Relaxed structures: amorphous Al51B28Ca21 oxide

A learned potential made each cell by melting and quenching, and DFT then relaxed it at 0 K.

A cell of the glass, with its volume free (Al22B12Ca9O60), relaxed in r2SCAN+rVV10:
103
Lattice="10.6256 0 0 0 10.6256 0 0 0 10.6256" pbc="T T T"
O 9.128 1.914 0.111
Al 4.705 2.802 0.145
O 2.586 7.022 0.104
Ca 7.864 8.462 0.061
Al 5.427 10.509 0.214
O 9.371 9.997 0.424
Al 10.56 5.051 0.89
O 6.972 5.37 0.982
O 5.028 1.364 1.09
O 2.156 1.407 1.33
O 4.543 4.064 1.339
O 5.827 9.195 1.329
Ca 7.504 3.006 1.358
O 0.962 3.476 1.612
B 8.034 5.9 1.574
B 1.008 2.081 1.699
O 8.445 7.141 1.823
Al 9.236 0.298 1.857
Al 2.552 6.888 1.882
O 4.383 7.38 1.858
O 9.063 4.83 1.983
O 0.899 5.89 2.134
B 4.896 8.583 2.16
O 7.66 0.889 2.309
O 10.589 1.408 2.266
B 4.322 4.62 2.583
O 3.138 5.346 2.725
O 1.868 8.104 2.977
Ca 3.868 1.384 3.106
Al 1.614 4.386 3.062
O 9.573 9.728 3.188
Ca 10.209 7.503 3.32
O 4.451 9.27 3.344
O 5.142 4.454 3.647
Al 9.105 4.355 3.719
O 8.106 3.003 3.779
Al 7.449 1.444 3.949
O 2.581 3.114 3.919
Al 2.762 9.093 4.037
B 8.641 9.594 4.195
O 2.285 0.149 4.251
O 0.219 4.281 4.258
Ca 0.105 0.967 4.481
O 8.011 8.458 4.533
O 5.86 1.272 4.623
O 8.278 0.154 4.856
O 8.799 5.573 4.92
Ca 6.013 9.602 5.103
Al 4.676 4.69 5.315
Al 2.653 3.199 5.703
Al 10.378 5.266 5.709
O 0.335 6.872 5.784
O 2.498 8.817 5.814
O 2.952 4.985 5.92
O 10.448 9.576 5.894
Al 2.416 0.186 6.076
O 1.577 1.861 6.054
O 4.451 3.064 6.06
O 5.589 5.905 6.146
Ca 7.726 7.047 6.224
O 4.158 0.219 6.342
Al 5.276 1.552 6.287
O 9.703 1.588 6.439
Al 0.916 8.325 6.486
O 5.545 8.169 6.699
Al 9.273 10.57 6.822
B 4.999 6.943 6.87
O 10.44 4.253 7.13
Al 0.311 2.502 7.288
O 7.68 10.037 7.402
O 6.227 1.26 7.693
Al 2.834 5.331 7.709
O 3.938 6.77 7.741
O 2.176 3.37 7.826
O 1.903 10.599 7.755
Ca 3.84 9.164 8.014
B 6.847 0.154 8.223
O 8.686 6.096 8.176
O 1.32 5.904 8.376
O 1.181 8.468 8.368
O 10.116 10.191 8.382
B 0.945 9.958 8.58
Al 10.223 5.297 8.693
O 8.329 3.182 8.83
O 6.655 4.879 8.759
B 7.422 6.051 8.77
B 3.036 3.31 8.877
O 10.537 2.074 8.962
B 7.093 3.619 9.147
O 3.744 4.459 9.095
O 6.785 7.145 9.214
O 6.614 10.363 9.533
Al 1.28 7.164 9.63
O 3.3 2.245 9.725
B 9.484 2.829 9.67
Al 10.031 0.528 9.894
O 6.25 2.959 10.001
O 1.129 10.465 9.969
O 10.07 4.118 10.057
O 3.874 10.163 10.091
O 10.437 6.457 10.29
Al 2.601 0.67 10.402
Ca 5.025 6.089 10.447

A cell of the glass, with its volume free (Al22B12Ca9O60), relaxed in r2SCAN+rVV10:
103
Lattice="10.7285 0 0 0 10.7285 0 0 0 10.7285" pbc="T T T"
O 7.16 9.582 0.034
O 0.183 1.198 0.201
B 2.67 9.145 0.18
O 5.215 3.333 0.253
O 3.915 8.675 0.295
O 1.77 3.547 0.407
O 1.556 8.312 0.366
B 1.53 4.84 0.518
O 9.545 5.829 0.727
O 4.973 6.021 0.661
Ca 7.012 4.943 0.777
B 5.311 2.159 0.922
B 7.884 2.133 0.956
O 8.761 0.942 1.124
O 4.255 1.358 1.245
O 6.518 1.568 1.224
B 10.105 1.099 1.309
B 7.606 9.364 1.37
O 8.849 8.86 1.553
O 1.012 5.425 1.697
B 10.436 5.98 1.723
Ca 2.152 1.864 1.801
O 8.216 3.211 1.843
B 4.802 5.964 1.992
O 6.71 9.552 2.43
O 10.684 1.176 2.54
O 5.708 5.121 2.68
O 3.899 6.665 2.746
Ca 1.83 7.529 2.663
O 10.297 6.762 2.818
Al 9.609 8.363 3.04
Ca 5.376 0.639 3.09
Al 8.005 3.377 3.57
O 0.352 9.12 3.641
O 7.727 5.094 3.874
B 6.402 5.568 3.949
O 2.967 0.53 4.038
O 6.62 2.383 3.994
O 3.888 2.679 3.965
Al 6.616 8.679 4.026
O 1.557 2.576 4.116
O 6.099 6.999 4.127
O 4.63 9.099 4.071
Al 10.727 1.741 4.177
O 8.416 8.464 4.28
Al 4.295 7.25 4.441
B 2.826 1.92 4.528
O 9.369 2.782 4.612
Al 5.314 3.253 4.703
O 2.529 6.835 4.871
O 5.615 4.942 5.104
Al 3.492 9.983 5.138
Ca 1.275 4.821 5.19
Al 0.532 9.578 5.297
O 0.313 0.611 5.55
O 6.77 9.215 5.822
O 2.119 9.192 5.935
O 9.885 5.216 5.958
O 2.848 1.833 6.077
Al 8.357 8.432 6.081
B 8.624 5.6 6.285
O 4.365 7.839 6.264
O 5.296 2.881 6.448
Al 9.428 3.376 6.369
O 10.127 8.766 6.387
O 4.539 10.59 6.483
O 0.459 3.167 6.644
O 7.84 4.43 6.563
O 8.095 6.792 6.595
Al 2.66 7.42 6.626
Al 1.221 1.619 6.758
Al 6.053 4.522 6.906
Al 5.417 9.081 6.916
Al 4.345 1.53 7.069
O 2.416 5.5 7.11
O 4.765 5.595 7.592
O 8.844 2.26 7.69
B 3.537 4.985 7.708
Al 10.042 8.777 8.146
O 8.32 9.11 8.154
O 1.56 1.498 8.442
O 2.4 7.781 8.376
O 3.46 3.895 8.553
O 6.423 3.948 8.627
O 5.668 8.811 8.63
O 4.772 1.505 8.767
Al 8.125 3.423 8.798
Ca 1.066 3.788 8.835
O 9.383 4.633 8.984
O 10.718 10.089 8.961
O 10.379 7.317 9.07
Al 4.943 3.186 9.269
Ca 8.786 0.576 9.421
Al 7.236 8.453 9.376
Ca 4.453 7.02 9.544
Al 1.138 0.398 9.691
Al 1.323 7.314 9.652
Al 9.205 6.164 9.759
O 7.573 6.811 9.823
O 1.651 5.67 10.137
O 7.949 2.536 10.289
Ca 4.937 10.524 10.31
O 2.492 10.478 10.563

A cell of the glass, with its volume free (Al22B12Ca9O60), relaxed in r2SCAN+rVV10:
103
Lattice="10.6873 0 0 0 10.6873 0 0 0 10.6873" pbc="T T T"
O 4.546 5.215 0.102
O 6.671 7.079 0.096
O 5.506 9.71 0.066
O 1.863 1.573 0.18
Al 0.604 2.89 0.205
O 2.314 6.769 0.259
O 8.783 5.156 0.522
Ca 5.63 2.235 0.606
Ca 1.536 8.915 0.637
Al 8.364 3.46 0.738
O 3.993 0.643 0.807
B 4.401 10.006 0.762
O 8.16 9.515 0.933
B 9.586 9.634 0.901
Al 3.616 6.179 1.245
O 9.873 2.767 1.263
B 9.523 5.605 1.609
O 0.137 5.907 1.569
O 3.718 9.166 1.632
O 7.112 0.884 1.701
Al 2.776 1.593 1.71
O 10.303 9.155 1.945
O 1.677 3.197 1.997
O 7.114 3.373 2.028
Ca 6.644 5.654 2.116
B 7.504 10.272 2.098
O 3.946 2.962 2.19
B 2.863 3.816 2.273
O 4.726 6.893 2.397
O 3.002 5.132 2.607
O 6.417 9.403 2.624
O 8.855 5.672 2.791
Al 4.883 8.553 2.813
Al 7.427 1.949 3.149
O 2.852 0.812 3.27
O 8.343 10.435 3.294
O 0.542 0.46 3.37
Ca 10.583 2.772 3.484
Al 10.004 9.805 3.631
B 1.807 0.034 3.738
Al 8.762 6.614 4.208
O 7.007 6.741 4.166
O 6.251 1.156 4.327
O 8.632 2.48 4.265
Al 3.628 5.567 4.311
O 1.969 9.503 4.326
Al 6.553 10.071 4.333
O 9.516 8.164 4.373
Ca 4.226 2.171 4.528
O 4.868 9.153 4.507
O 5.31 5.156 4.61
O 2.805 4.113 5.048
O 3.104 7.025 4.976
B 6.219 6.096 5.125
O 0.456 4.363 5.337
Al 3.244 8.715 5.252
O 10.034 10.326 5.49
O 9.115 5.603 5.583
O 2.042 1.03 5.835
O 7.419 9.509 5.766
B 1.735 4.126 5.896
Al 9.069 8.924 5.926
B 10.051 4.806 6.119
Ca 8.202 1.569 6.222
O 6.384 6.438 6.424
Al 0.53 0.413 6.555
O 4.152 1.682 6.678
B 2.836 1.331 6.918
O 10.373 1.892 6.914
O 3.598 9.169 6.901
Ca 5.759 8.524 7.011
O 1.815 3.912 7.246
O 9.54 7.907 7.238
O 9.906 4.486 7.45
O 6.64 2.897 7.726
Ca 8.254 6.128 7.745
O 6.189 0.134 7.804
Al 5.375 1.675 7.926
Al 0.304 3.157 8.002
O 0.317 10.046 8.033
O 2.239 1.294 8.138
O 1.792 7.46 8.109
Al 0.203 8.213 8.319
O 8.446 0.44 8.405
B 7.341 10.347 8.386
Al 3.189 8.474 8.452
Ca 2.823 5.455 8.729
O 4.509 7.232 8.777
O 7.329 9.033 8.839
B 6.884 3.652 8.868
O 6.573 4.995 8.882
Al 10.062 0.5 9.091
O 4.497 1.895 9.378
O 10.502 2.194 9.414
Al 3.05 0.868 9.675
O 2.915 9.751 9.653
Al 5.59 6.19 9.758
O 10.56 7.473 9.887
O 7.405 3.038 9.987
O 1.009 4.439 9.954
Al 6.916 8.755 10.527
Al 0.675 6.092 10.63
O 10.208 10.254 10.569

A cell of the glass, with its volume free (Al22B12Ca9O60), relaxed in r2SCAN+rVV10:
103
Lattice="11.0167 0 0 0 11.0167 0 0 0 11.0167" pbc="T T T"
O 8.659 1.516 0.093
B 1.736 8.193 0.187
O 4.15 10.243 0.191
Al 4.011 3.861 0.279
O 8.509 7.729 0.291
Al 4.188 1.041 0.434
Al 6.951 2.097 0.418
O 2.965 7.695 0.652
O 1.409 9.441 0.679
O 4.918 2.553 1.014
Al 0.913 3.861 0.961
Al 8.355 10.864 0.975
O 3.936 5.336 1.138
O 0.72 5.588 1.164
B 7.681 8.171 1.313
O 0.253 2.236 1.398
O 7.212 9.439 1.364
Al 2.898 10.01 1.468
O 2.733 0.805 1.551
O 7.064 0.997 1.856
O 9.673 10.552 2.026
Al 3.198 6.645 2.073
B 0.549 6.345 2.288
O 7.34 7.251 2.26
Al 1.519 1.715 2.515
O 2.087 3.513 2.508
Ca 5.741 4.914 2.652
O 10.32 6.71 2.715
O 8.069 4.768 2.849
O 1.657 6.793 2.963
Ca 5.704 9.021 3.03
O 3.566 9.608 2.985
Al 8.653 6.405 3.126
O 4.548 6.907 3.124
B 3.02 3.241 3.538
Al 7.063 1.151 3.606
Al 10.066 10.95 3.612
B 8.159 3.737 3.75
O 0.466 1 3.755
O 6.973 2.945 3.859
O 4.099 3.923 3.903
O 2.684 1.949 4.041
O 8.656 0.841 4.34
O 5.979 0.099 4.469
O 9.258 3.512 4.492
Ca 3.764 0.087 4.578
O 8.561 7.054 4.705
Al 4.745 6.79 4.835
Ca 0.102 7.601 4.78
O 10.462 9.773 4.841
O 6.112 5.66 5.102
O 5.766 8.209 5.194
Al 1.168 1.404 5.364
Al 9.107 2.114 5.519
Al 7.125 7.026 5.652
Ca 5.491 3.601 5.76
O 3.497 6.245 5.837
O 0.409 5.526 5.888
O 2.066 0.017 6.056
O 1.627 3.014 6.12
O 10.499 1.264 6.204
O 2.051 8.039 6.388
Al 10.153 10.499 6.414
O 7.802 2.576 6.601
Ca 6.503 9.944 6.551
O 3.923 2.309 6.732
B 2.567 6.784 6.654
B 10.619 5.987 6.923
O 10.102 7.221 6.856
B 2.731 2.749 7.012
O 8.637 9.88 6.986
Al 1.816 9.628 7.127
Al 1.181 4.515 7.2
O 7.315 7.579 7.276
Al 8.891 8.233 7.578
O 0.173 9.838 7.616
O 2.224 5.96 7.739
B 7.171 2.396 7.778
O 10.672 5.123 8.025
O 2.191 3.258 8.244
O 7.077 1.117 8.271
O 6.431 3.461 8.274
O 5.372 10.568 8.591
O 2.651 9.602 8.657
B 6.151 0.549 9.121
O 9.4 8.047 9.236
Al 3.823 10.501 9.462
B 6.037 3.845 9.575
Al 1.927 2.233 9.669
O 3.342 1.192 9.831
O 0.439 1.33 9.842
O 4.773 4.356 9.752
Ca 2.963 6.175 9.848
Ca 0.198 10.031 9.795
Ca 10.275 5.998 10.182
O 1.043 7.54 10.256
B 8.875 8.649 10.328
O 5.977 0.977 10.4
O 8.9 9.985 10.47
O 6.899 3.662 10.621
O 10.606 3.858 10.68
Al 10.284 2.154 10.916
O 2.32 3.529 10.856

A cell of the glass, with its volume free (Al22B12Ca9O60), relaxed in r2SCAN+rVV10:
103
Lattice="10.4649 0 0 0 10.4649 0 0 0 10.4649" pbc="T T T"
O 8.498 3.163 0.066
O 0.288 5.051 0.357
O 9.708 9.607 0.422
Al 5.187 9.707 0.635
Ca 2.68 7.584 0.684
Al 8.064 10.314 0.674
O 5.207 1.061 0.878
O 0.093 7.538 0.91
O 2.353 3.285 0.965
O 6.799 9.192 1.018
Ca 4.723 4.311 1.082
Ca 7.622 7.148 1.313
B 0.139 6.107 1.45
O 0.231 2.488 1.675
B 10.178 8.872 1.652
O 4.052 8.985 1.684
Al 8.901 2.654 1.78
O 8.218 1.063 1.91
B 1.524 2.846 2.026
O 9.385 5.858 2.08
O 1.437 6.047 2.122
O 5.938 5.968 2.149
O 0.947 9.501 2.124
B 5.451 1.441 2.184
O 3.678 6.145 2.417
O 9.149 8.686 2.612
O 5.531 2.751 2.665
B 4.979 6.655 2.812
O 8.128 3.727 2.929
B 2.436 6.181 3.036
O 5.429 0.445 3.161
O 2.045 2.634 3.279
Al 4.415 9.378 3.413
B 1.388 9.504 3.441
Al 9.07 5.17 3.674
O 5.073 7.701 3.655
O 2.68 9.774 3.759
Ca 7.845 0.346 4.033
Al 6.712 3.924 4.076
O 0 4.276 4.217
O 2.283 6.41 4.339
Al 9.563 8.197 4.271
O 10.158 1.405 4.352
Ca 4.086 2.179 4.497
O 7.49 5.566 4.493
O 0.605 9.055 4.484
O 9.926 6.55 4.619
Al 0.843 2.827 4.683
O 5.165 4.286 4.963
O 8.038 8.515 5.116
Al 0.953 5.528 5.166
O 4.623 9.728 5.248
O 7.435 2.802 5.291
Al 7.407 6.939 5.612
Ca 2.534 8.363 5.649
B 9.77 1.358 5.674
O 1.9 3.99 5.663
O 5.93 1.179 5.864
B 5.427 10.355 6.103
O 8.837 0.538 6.161
B 6.972 2.099 6.337
Al 5.08 5.378 6.34
O 2.807 1.867 6.45
O 0.012 2.383 6.352
O 5.744 7.047 6.376
O 1.066 6.41 6.721
Al 2.937 3.629 7.087
O 3.501 5.382 7.083
O 8.338 6.465 7.074
O 2.253 10.064 7.063
O 5.771 9.803 7.3
B 2.599 0.891 7.356
Ca 8.075 9.526 7.647
O 7.263 2.237 7.672
O 4.576 3.179 7.712
O 6.099 4.968 7.848
Al 10.075 6.538 7.769
Al 0.171 3.154 7.903
O 3.414 7.907 7.912
Al 5.198 8.212 7.898
Al 2.478 6.355 8.162
O 9.758 4.639 8.298
O 9.643 8.224 8.34
O 1.765 3.685 8.515
B 5.462 3.898 8.494
Al 7.238 6.235 8.455
O 2.878 1.001 8.736
Al 2.918 9.561 8.691
O 10.061 1.861 8.927
O 6.483 7.71 8.893
Ca 5.275 1.325 8.991
Al 8.314 2.027 9.115
O 1.004 6.776 9.083
O 4.528 9.495 9.478
O 7.625 0.506 9.573
O 5.712 3.517 9.748
Al 0.201 8.287 9.719
O 1.667 9.259 9.843
O 3.143 5.632 9.857
O 8.083 5.929 9.934
Al 9.227 4.679 10.013
Al 1.867 4.471 10.163
Ca 1.022 0.898 10.462

A cell of the glass, with its volume free (Al22B12Ca9O60), relaxed in r2SCAN+rVV10:
103
Lattice="10.9576 0 0 0 10.9576 0 0 0 10.9576" pbc="T T T"
O 8.551 0.44 0.059
O 9.233 3.36 0.052
O 1.47 7.215 0.092
O 5.579 1.976 0.261
B 2.776 6.937 0.257
O 1.059 3.546 0.439
Al 10.505 4.417 0.559
B 6.643 8.529 0.66
O 7.994 8.714 0.885
O 3.93 3.522 1.041
B 4.704 2.343 1.18
Al 4.627 5.128 1.242
Al 8.891 10.189 1.204
O 3.151 6.239 1.433
O 6.002 7.587 1.412
O 10.503 9.586 1.453
Ca 10.024 7.3 1.65
O 8.233 5.83 1.913
O 10.331 4.886 2.244
O 4.239 1.648 2.31
Ca 2.101 2.91 2.327
O 5.968 0.065 2.49
Al 6.727 6.419 2.484
B 8.966 4.816 2.596
O 5.369 5.302 2.823
O 8.28 10.708 2.799
B 4.703 0.467 2.892
Al 2.297 6.415 3.051
B 6.989 10.434 3.168
O 10.56 1.216 3.336
O 0.841 7.324 3.326
O 8.42 3.97 3.431
O 2.105 4.776 3.551
O 3.899 10.781 3.721
Ca 10.449 9.928 3.858
Ca 8.461 1.93 4.02
O 3.63 6.888 4.149
O 9.234 7.866 4.122
B 0.583 1.396 4.214
O 6.696 6.865 4.196
O 6.818 9.648 4.282
O 1.03 2.639 4.593
Al 5.202 5.974 4.604
O 1.247 0.291 4.776
Al 10.784 7.245 4.797
Al 7.667 8.132 4.862
Al 1.214 4.365 4.978
Al 2.867 10.562 5.079
O 6.329 1.131 5.157
B 3.716 7.821 5.21
O 2.945 8.867 5.356
O 10.929 5.577 5.481
O 8.786 10.942 5.674
O 5.427 4.807 5.831
O 0.19 8.584 5.843
Al 7.035 10.565 5.947
O 4.771 7.387 5.996
B 6.452 2.153 6.062
O 7.693 2.746 6.13
O 3.311 0.471 6.527
O 2.024 4.093 6.466
O 7.127 8.726 6.461
B 9.635 0.274 6.744
O 10.119 1.592 6.819
Ca 1.522 1.847 6.843
O 5.456 2.708 6.885
B 5.652 4.13 6.96
Al 10.309 5.628 7.202
O 9.476 7.118 7.347
Al 5.684 8.163 7.3
Al 8.854 2.708 7.424
Al 10.406 8.614 7.445
O 6.288 0.083 7.485
Al 4.544 0.016 7.641
O 9.96 10.31 7.652
O 9.426 4.282 7.798
O 4.479 9.259 8.042
Al 2.115 4.575 8.113
O 6.002 4.614 8.211
O 0.792 5.724 8.334
O 2.055 2.928 8.796
O 3.551 5.095 8.847
O 5.795 7.341 8.816
O 8.182 2.094 8.912
O 0.214 8.428 9.039
O 4.229 0.772 9.219
Al 5.027 5.87 9.288
Ca 4.486 3.079 9.486
Ca 8 4.74 9.707
Al 0.388 6.827 9.674
Ca 6.675 0.461 9.83
Al 4.56 8.7 9.761
O 10.95 1.256 9.94
B 3.358 0.253 10.186
Al 1.344 2.284 10.234
Al 9.311 1.791 10.25
O 3.778 7.218 10.338
O 3.246 9.869 10.366
Ca 0.78 10.024 10.546
O 10.15 5.916 10.595
O 5.966 9.305 10.686
O 5.652 5.153 10.777
O 2.515 1.103 10.872
